Relaxed structures: P-3m1 La2O2Se(01-11) on R-3m LaCuO2(01-12)

3 cells of La2O2Se(01-11) on 4 of LaCuO2(01-12), with [1-101] along [4-1-3-1]; the film is strained by −0.9% and −3.9% in the plane and +1.7% along its normal. The learned potential PET-MAD placed the film on the substrate, for up to three pairs of terminations. DFT then relaxed up to 6 Å on each side of the interface, with the rest of the substrate held and the rest of the film rigid, and the same atoms of each slab alone.

The interface (24 Cu, 60 La, 84 O and 18 Se atoms), relaxed in r2SCAN+rVV10:
186
Lattice="7.6638 6.0539 0 -7.6638 6.0539 0 0 0 50.4" pbc="T T F"
O -3.828 4.649 7.386
O 0.004 4.649 7.386
O 3.836 4.649 7.386
O 0.004 10.703 7.386
La -5.744 5.849 7.87
La -1.912 5.849 7.87
La 1.919 5.849 7.87
La 5.751 5.849 7.87
Cu 0.007 2.964 7.961
Cu -3.825 9.018 7.961
Cu 0.006 9.018 7.961
Cu 3.838 9.018 7.961
O 0.005 1.242 8.465
O -3.827 7.296 8.465
O 0.005 7.296 8.465
O 3.837 7.296 8.465
O -5.743 5.857 10.22
O -1.911 5.857 10.22
O 1.921 5.857 10.22
O 5.753 5.856 10.22
La 0 1.182 10.864
Cu -1.912 4.185 10.889
Cu 1.92 4.185 10.889
La -3.831 7.236 10.864
La 0 7.236 10.864
La 3.832 7.236 10.864
Cu -1.912 10.239 10.889
Cu 1.92 10.239 10.889
O -1.915 2.508 11.534
O 1.917 2.508 11.534
O -1.915 8.562 11.534
O 1.917 8.562 11.534
O 0 1.064 13.298
O -3.832 7.118 13.298
O 0 7.118 13.298
O 3.832 7.118 13.298
La -1.916 2.416 13.955
La 1.916 2.416 13.955
Cu -3.832 5.443 13.955
Cu 0 5.443 13.955
Cu 3.832 5.443 13.955
La -1.916 8.47 13.955
La 1.916 8.47 13.955
Cu 0 11.497 13.955
O -3.832 3.768 14.613
O 0 3.768 14.613
O 3.832 3.768 14.613
O 0 9.822 14.613
O -1.916 2.276 16.387
O 1.916 2.276 16.387
O -1.916 8.33 16.387
O 1.916 8.33 16.387
La -3.832 3.629 17.044
La 0 3.629 17.044
La 3.832 3.628 17.044
Cu -5.748 6.656 17.044
Cu -1.916 6.656 17.044
Cu 1.916 6.655 17.044
Cu 5.748 6.655 17.044
La 0 9.682 17.044
O -5.748 4.981 17.702
O -1.916 4.981 17.702
O 1.916 4.981 17.702
O 5.748 4.981 17.702
O -3.829 3.531 19.477
O -0.021 3.507 19.476
O 3.857 3.484 19.483
O -0.016 9.562 19.477
La 1.933 4.811 20.144
La -1.917 4.96 20.06
Cu -3.88 7.877 20.132
Cu 0.04 7.896 20.106
Cu 3.873 7.902 20.078
Cu -0.041 1.849 20.159
La -5.774 4.811 20.171
La 5.749 4.799 20.21
O 0.082 6.236 20.743
O 3.875 6.221 20.697
O -0.024 0.173 20.816
O -3.932 6.207 20.764
O -1.886 4.895 22.386
O 2 4.784 22.562
O -5.863 4.721 22.678
Cu -1.833 3.191 22.836
O 5.729 4.793 22.791
La 0.002 6.191 23.137
La 3.843 6.348 23.121
La 0.002 0.271 23.218
Cu 2.008 3.094 23.181
La -3.86 6.087 23.166
Cu -1.934 9.087 23.266
Cu 1.812 9.097 23.348
O -1.887 1.621 23.627
O -1.938 7.332 23.777
O -5.684 7.51 23.95
O 1.876 7.405 24
O -3.555 4.835 25.32
O 4.149 6.584 25.541
O -3.464 8.771 25.751
La -2.451 2.653 25.973
Se -0.134 4.71 25.962
Se -0.185 0.602 26.349
La -2.389 6.812 26.27
La 2.094 2.628 26.447
La 5.192 4.659 26.367
Se -0.13 8.823 26.354
La 2.08 6.769 26.522
La -5.515 4.715 26.578
O 3.196 8.775 27.245
O 3.051 4.716 27.4
O -4.521 6.689 27.381
O -1.918 2.713 28.514
O -1.904 6.72 28.647
O 5.701 4.717 28.689
La -0.884 4.696 29.381
La 6.764 6.749 29.404
La -0.884 8.756 29.438
Se 1.362 2.679 29.542
Se 1.368 6.751 29.562
Se 1.384 10.766 29.571
La 3.592 4.711 29.739
La -4.023 6.73 29.736
La 3.668 8.752 29.669
O -2.951 4.687 30.498
O 4.688 6.766 30.509
O -2.985 8.739 30.533
O -0.409 0.687 31.835
O -0.409 4.723 31.835
O -0.409 8.759 31.835
La 0.637 2.705 32.633
La 0.637 6.741 32.633
La 0.637 10.777 32.633
Se 2.901 4.715 32.778
Se -4.763 6.733 32.778
Se 2.901 8.751 32.778
La -2.496 4.703 32.927
La 5.167 6.721 32.927
La -2.496 8.739 32.927
O -1.452 2.687 33.727
O -1.452 6.722 33.727
O -1.452 10.758 33.727
O 1.091 2.705 35.054
O 1.091 6.741 35.054
O 1.091 10.776 35.054
La 2.136 4.723 35.852
La -5.527 6.741 35.852
La 2.136 8.759 35.852
Se -3.263 4.715 35.996
Se 4.401 6.733 35.996
Se -3.263 8.751 35.996
La -0.996 2.685 36.146
La -0.996 6.721 36.146
La -0.996 10.757 36.146
O 0.048 0.668 36.946
O 0.048 4.705 36.946
O 0.048 8.74 36.946
O 2.591 4.723 38.273
O -5.073 6.741 38.273
O 2.591 8.758 38.273
La -4.022 4.718 39.021
La 3.642 6.736 39.021
La -4.022 8.754 39.021
Se -1.741 2.699 39.168
Se 5.922 4.717 39.168
Se -1.742 6.735 39.168
La 0.512 0.68 39.375
La 0.512 4.716 39.375
La 0.512 8.752 39.375
O 1.549 2.699 40.171
O 1.549 6.735 40.171
O 1.549 10.771 40.171
O -3.508 4.715 41.333
O 4.155 6.733 41.333
O -3.508 8.751 41.333
La -2.494 2.696 42.119
La 5.17 4.714 42.119
La -2.494 6.732 42.119
La 2.08 2.697 42.54
La -5.584 4.715 42.54
La 2.08 6.733 42.54
Se -0.277 0.68 42.631
Se -0.277 4.716 42.631
Se -0.277 8.752 42.631
O 3.137 4.714 43.103
O -4.527 6.732 43.103
O 3.137 8.75 43.103

The strained slab of P-3m1 La2O2Se(01-11) alone (36 La, 36 O and 18 Se atoms), relaxed in r2SCAN+rVV10:
90
Lattice="7.6638 6.0539 0 -7.6638 6.0539 0 0 0 30.72" pbc="T T F"
O -3.583 4.723 6.597
O 4.08 6.74 6.597
O -3.583 8.759 6.597
Se -0.178 0.687 7.115
Se -0.178 4.723 7.115
Se -0.178 8.759 7.115
La -2.525 2.705 7.171
La 5.138 4.723 7.171
La -2.525 6.741 7.171
La 2.05 2.705 7.59
La -5.613 4.723 7.59
La 2.05 6.741 7.59
O 3.071 4.723 8.379
O -4.593 6.741 8.379
O 3.071 8.758 8.379
O -1.971 2.704 9.549
O 5.693 4.722 9.549
O -1.971 6.74 9.549
La -0.929 4.723 10.342
La 6.735 6.741 10.342
La -0.929 8.759 10.342
Se 1.33 2.705 10.561
Se 1.33 6.741 10.561
Se 1.33 10.777 10.561
La 3.606 4.721 10.707
La -4.058 6.739 10.707
La 3.606 8.757 10.707
O -2.997 4.72 11.473
O 4.666 6.738 11.473
O -2.997 8.756 11.473
O -0.454 0.694 12.802
O -0.454 4.73 12.802
O -0.454 8.766 12.802
La 0.592 2.712 13.6
La 0.592 6.748 13.6
La 0.592 10.784 13.6
Se 2.856 4.722 13.745
Se -4.807 6.74 13.745
Se 2.856 8.758 13.745
La -2.541 4.711 13.894
La 5.123 6.729 13.894
La -2.541 8.747 13.894
O -1.497 2.694 14.694
O -1.497 6.73 14.694
O -1.497 10.766 14.694
O 1.046 2.712 16.021
O 1.046 6.748 16.021
O 1.046 10.784 16.021
La 2.092 4.73 16.819
La -5.572 6.748 16.819
La 2.092 8.766 16.819
Se -3.308 4.722 16.963
Se 4.356 6.74 16.963
Se -3.308 8.758 16.963
La -1.041 2.693 17.113
La -1.041 6.729 17.113
La -1.041 10.765 17.113
O 0.003 0.676 17.913
O 0.003 4.712 17.913
O 0.003 8.748 17.913
O 2.546 4.73 19.24
O -5.118 6.748 19.24
O 2.546 8.766 19.24
La -4.067 4.725 19.988
La 3.597 6.743 19.988
La -4.067 8.761 19.988
Se -1.786 2.706 20.135
Se 5.878 4.724 20.135
Se -1.786 6.742 20.135
La 0.467 0.687 20.342
La 0.467 4.723 20.342
La 0.467 8.759 20.342
O 1.504 2.706 21.138
O 1.504 6.742 21.138
O 1.504 10.778 21.138
O -3.553 4.722 22.3
O 4.111 6.74 22.3
O -3.553 8.758 22.3
La -2.538 2.703 23.086
La 5.125 4.721 23.086
La -2.538 6.739 23.086
La 2.035 2.704 23.507
La -5.629 4.722 23.507
La 2.035 6.74 23.507
Se -0.322 0.688 23.598
Se -0.322 4.724 23.598
Se -0.322 8.759 23.598
O 3.092 4.721 24.07
O -4.571 6.739 24.07
O 3.092 8.757 24.07
